Relaxed structures: Sc4AsTe4

Films of Sc4AsTe4 with (010) faces were cut to different thicknesses. Each has the bulk's composition, and bare surfaces. Indices refer to the conventional cell of the ordered crystal (C2/m). The in-plane lattice was held at the bulk's, and all atoms relaxed.

The (010) surface of Sc4AsTe4 (C2/m), 4.0 Å film, relaxed in r2SCAN:
18
Lattice="12.1661 -0.0057 0 -2.6337 9.6849 0 0 0 14.9928" pbc="T T F"
Te 2.854 1.244 5.807
Te 6.678 8.435 5.807
Te 10.04 3.136 6.407
Te -0.508 6.543 6.407
As 4.766 4.84 6.617
Sc 0.512 2.199 7.174
Sc 7.338 4.058 7.233
Sc 2.194 5.621 7.233
Sc 9.021 7.48 7.174
Sc 9.594 0.776 7.76
Sc 4.254 2.641 7.818
Sc 5.278 7.038 7.818
Sc -0.062 8.903 7.76
As 0 0 8.375
Te 6.892 1.698 8.586
Te 2.64 7.981 8.586
Te 1.912 3.595 9.186
Te 7.62 6.084 9.186

The (010) surface of Sc4AsTe4 (C2/m), 4.0 Å film, relaxed in PBEsol:
18
Lattice="11.9687 -0.0034 0 -2.5891 9.5084 0 0 0 14.9928" pbc="T T F"
Te 2.817 1.252 5.786
Te 6.562 8.253 5.786
Te 9.853 3.117 6.403
Te -0.474 6.388 6.403
As 4.69 4.752 6.679
Sc 0.502 2.207 7.141
Sc 8.877 7.298 7.141
Sc 7.221 4.002 7.257
Sc 2.159 5.503 7.257
Sc 9.438 0.748 7.736
Sc -0.058 8.757 7.736
Sc 4.188 2.546 7.852
Sc 5.192 6.959 7.852
As 0 0 8.314
Te 6.805 1.632 8.59
Te 2.574 7.873 8.59
Te 1.872 3.501 9.207
Te 7.507 6.004 9.207

The (010) surface of Sc4AsTe4 (C2/m), 6.0 Å film, relaxed in r2SCAN:
27
Lattice="12.1661 -0.0057 0 -2.6337 9.6849 0 0 0 16.9856" pbc="T T F"
Te 9.812 2.616 6.134
Te -0.28 7.063 6.134
Te 2.998 1.295 6.319
Te 6.535 8.385 6.319
As 4.766 4.84 6.514
Sc 7.198 3.779 6.693
Sc 2.334 5.9 6.693
Sc 0.331 1.965 6.803
Sc 9.202 7.714 6.803
As 0 0 8.493
Sc 9.446 0.689 8.493
Te 6.6 1.721 8.493
Sc 3.922 3.085 8.493
Te 1.033 4.144 8.493
Te 8.5 5.535 8.493
Sc 5.611 6.594 8.493
Te 2.932 7.958 8.493
Sc 0.086 8.991 8.493
Sc 0.331 1.965 10.183
Sc 9.202 7.714 10.183
Sc 7.198 3.779 10.293
Sc 2.334 5.9 10.293
As 4.766 4.84 10.471
Te 2.998 1.295 10.667
Te 6.535 8.385 10.667
Te 9.812 2.616 10.851
Te -0.28 7.063 10.851

The (010) surface of Sc4AsTe4 (C2/m), 6.0 Å film, relaxed in PBEsol:
27
Lattice="11.9687 -0.0034 0 -2.5891 9.5084 0 0 0 16.9856" pbc="T T F"
Te 9.649 2.556 6.153
Te -0.269 6.949 6.153
Te 2.978 1.28 6.319
Te 6.401 8.225 6.319
As 4.69 4.752 6.505
Sc 7.089 3.716 6.715
Sc 2.291 5.789 6.715
Sc 0.337 1.93 6.804
Sc 9.042 7.575 6.804
As 0 0 8.493
Sc 9.285 0.675 8.493
Te 6.476 1.661 8.493
Sc 3.848 3.043 8.493
Te 0.943 4.09 8.493
Te 8.436 5.415 8.493
Sc 5.532 6.462 8.493
Te 2.903 7.844 8.493
Sc 0.095 8.83 8.493
Sc 0.337 1.93 10.182
Sc 9.042 7.575 10.182
Sc 7.089 3.716 10.27
Sc 2.291 5.789 10.27
As 4.69 4.752 10.48
Te 2.978 1.28 10.667
Te 6.401 8.225 10.667
Te 9.649 2.556 10.832
Te -0.269 6.949 10.832

The (010) surface of Sc4AsTe4 (C2/m), 8.0 Å film, relaxed in r2SCAN:
36
Lattice="12.1661 -0.0057 0 -2.6337 9.6849 0 0 0 18.9783" pbc="T T F"
Te 10 2.863 6.127
Te -0.467 6.816 6.127
Te 3.031 1.166 6.243
Te 6.501 8.514 6.243
As 4.766 4.84 6.426
Sc 7.276 3.891 6.709
Sc 2.257 5.788 6.709
Sc 0.425 1.922 6.897
Sc 9.107 7.758 6.897
Sc 9.54 0.943 8.238
Sc -0.008 8.736 8.238
Sc 4.072 3.033 8.289
Sc 5.46 6.647 8.289
Te 6.75 1.887 8.494
Te 2.783 7.792 8.494
As 0 0 8.63
Te 1.272 3.951 8.617
Te 8.261 5.728 8.617
As 4.766 4.84 10.348
Te 3.494 0.889 10.362
Te 6.038 8.79 10.362
Te 10.183 2.947 10.485
Te -0.65 6.732 10.485
Sc 0.694 1.807 10.689
Sc 7.392 3.891 10.74
Sc 2.14 5.788 10.74
Sc 8.838 7.872 10.689
Sc 4.341 2.918 12.081
Sc 5.192 6.761 12.081
Sc 9.656 0.942 12.269
Sc -0.124 8.737 12.269
As 0 0 12.553
Te 1.735 3.674 12.735
Te 7.797 6.005 12.735
Te 6.933 1.971 12.851
Te 2.6 7.708 12.851

The (010) surface of Sc4AsTe4 (C2/m), 8.0 Å film, relaxed in PBEsol:
36
Lattice="11.9687 -0.0034 0 -2.5891 9.5084 0 0 0 18.9783" pbc="T T F"
Te 9.852 2.856 6.194
Te -0.472 6.649 6.194
Te 3.02 1.106 6.286
Te 6.359 8.399 6.286
As 4.69 4.752 6.437
Sc 7.159 3.813 6.742
Sc 2.221 5.692 6.742
Sc 0.439 1.872 6.911
Sc 8.94 7.633 6.911
Sc 9.397 0.952 8.292
Sc 3.994 2.974 8.313
Sc 5.385 6.531 8.313
Sc -0.018 8.553 8.292
Te 6.624 1.802 8.5
Te 2.756 7.703 8.5
Te 1.217 3.887 8.631
Te 8.163 5.618 8.631
As 0 0 8.663
Te 3.473 0.865 10.347
As 4.69 4.752 10.316
Te 5.907 8.64 10.347
Te 10.035 2.947 10.478
Te -0.655 6.558 10.478
Sc 0.695 1.778 10.665
Sc 7.261 3.797 10.686
Sc 2.118 5.708 10.686
Sc 8.684 7.727 10.665
Sc 4.25 2.88 12.067
Sc 5.129 6.625 12.067
Sc 9.5 0.936 12.236
Sc -0.12 8.569 12.236
As 0 0 12.542
Te 1.669 3.647 12.693
Te 7.71 5.858 12.693
Te 6.807 1.893 12.785
Te 2.573 7.612 12.785
